Relaxed structures: Bi(0001) on YVO4(110) (zircon structure)

The metal film is strained to fit the substrate, and the learned potential PET-MAD placed it. DFT then relaxed the substrate's upper half and the film's two nearest planes, with the rest of the film rigid.

The substrate's slab alone (64 O, 16 V and 16 Y atoms), relaxed in r2SCAN+rVV10:
96
Lattice="11.8443 0 0 -5.2022 10.6407 0 0 0 33.0661" pbc="T T F"
O 2.979 1.452 5.5
O 8.901 1.452 5.5
O 0.339 3.871 5.501
O 6.261 3.871 5.501
O 0.378 6.772 5.5
O 6.3 6.772 5.5
O -2.262 9.192 5.501
O 3.66 9.192 5.501
V 2.958 0.002 6.372
V 8.88 0.002 6.372
V 0.357 5.322 6.372
V 6.279 5.322 6.372
Y 4.62 2.661 6.578
Y 10.542 2.661 6.578
Y 2.019 7.981 6.578
Y 7.941 7.981 6.578
O 4.383 0.364 7.326
O 10.305 0.364 7.326
O -1.069 4.96 7.323
O 4.853 4.96 7.323
O 1.782 5.684 7.326
O 7.704 5.684 7.326
O -3.67 10.28 7.323
O 2.252 10.28 7.323
O 0.273 2.24 8.087
O 6.195 2.24 8.087
O 3.043 3.082 8.085
O 8.966 3.082 8.085
O -2.328 7.56 8.087
O 3.594 7.56 8.087
O 0.442 8.402 8.085
O 6.364 8.402 8.085
Y 5.92 0 8.95
Y 11.842 0 8.95
Y 3.319 5.321 8.95
Y 9.241 5.321 8.95
V 1.659 2.66 9
V 7.581 2.66 9
V -0.942 7.981 9
V 4.98 7.981 9
O 1.87 1.245 9.915
O 7.792 1.245 9.915
O 1.451 4.075 9.915
O 7.373 4.075 9.915
O -0.731 6.565 9.915
O 5.191 6.565 9.915
O -1.15 9.396 9.915
O 4.772 9.396 9.915
O 4.831 1.245 10.573
O 10.753 1.245 10.573
O -1.51 4.075 10.573
O 4.412 4.075 10.573
O 2.23 6.565 10.573
O 8.152 6.565 10.573
O -4.111 9.396 10.573
O 1.811 9.396 10.573
Y 2.958 0 11.537
Y 8.88 0 11.537
V 4.62 2.66 11.488
V 10.542 2.66 11.488
Y 0.357 5.32 11.537
Y 6.279 5.32 11.537
V 2.019 7.98 11.488
V 7.941 7.98 11.488
O 3.234 2.24 12.401
O 9.156 2.24 12.401
O 0.082 3.082 12.403
O 6.004 3.082 12.403
O 0.633 7.56 12.401
O 6.555 7.56 12.401
O -2.519 8.402 12.403
O 3.403 8.402 12.403
O 1.418 0.363 13.157
O 7.34 0.363 13.157
O 1.89 4.96 13.165
O 7.812 4.96 13.165
O -1.183 5.684 13.157
O 4.739 5.684 13.157
O -0.711 10.281 13.165
O 5.211 10.281 13.165
Y 1.659 2.661 13.909
Y 7.581 2.661 13.909
Y -0.942 7.981 13.909
Y 4.98 7.981 13.909
V 5.919 0.001 14.114
V 11.841 0.001 14.114
V 3.318 5.322 14.114
V 9.24 5.322 14.114
O 0.021 1.45 14.987
O 5.943 1.45 14.987
O 3.302 3.872 14.984
O 9.224 3.872 14.984
O -2.58 6.77 14.987
O 3.342 6.77 14.987
O 0.7 9.192 14.984
O 6.623 9.192 14.984

The strained film alone (42 Bi atoms), relaxed in r2SCAN+rVV10:
42
Lattice="11.8443 0 0 -5.2022 10.6407 0 0 0 33.0661" pbc="T T F"
Bi 7.372 0.676 17.122
Bi -0.139 2.196 17.122
Bi 4.194 3.716 17.122
Bi 8.527 5.236 17.122
Bi 1.016 6.756 17.122
Bi 5.349 8.276 17.122
Bi -2.163 9.796 17.122
Bi 4.823 1.171 18.717
Bi 9.156 2.691 18.717
Bi 1.645 4.212 18.717
Bi 5.977 5.732 18.717
Bi -1.534 7.252 18.717
Bi 2.799 8.772 18.717
Bi -4.712 10.292 18.717
Bi 9.649 0.029 21.183
Bi 2.138 1.549 21.183
Bi 6.471 3.069 21.183
Bi -1.041 4.589 21.183
Bi 3.292 6.109 21.183
Bi 7.625 7.63 21.183
Bi 0.114 9.15 21.183
Bi 7.145 0.536 22.796
Bi -0.366 2.056 22.796
Bi 3.967 3.576 22.796
Bi 8.3 5.096 22.796
Bi 0.788 6.616 22.796
Bi 5.121 8.136 22.796
Bi -2.39 9.656 22.796
Bi 4.641 1.042 25.194
Bi 8.974 2.563 25.194
Bi 1.463 4.083 25.194
Bi 5.796 5.603 25.194
Bi -1.715 7.123 25.194
Bi 2.618 8.643 25.194
Bi -4.894 10.163 25.194
Bi 9.649 0.029 26.807
Bi 2.138 1.549 26.807
Bi 6.471 3.069 26.807
Bi -1.041 4.589 26.807
Bi 3.292 6.109 26.807
Bi 7.625 7.63 26.807
Bi 0.114 9.15 26.807
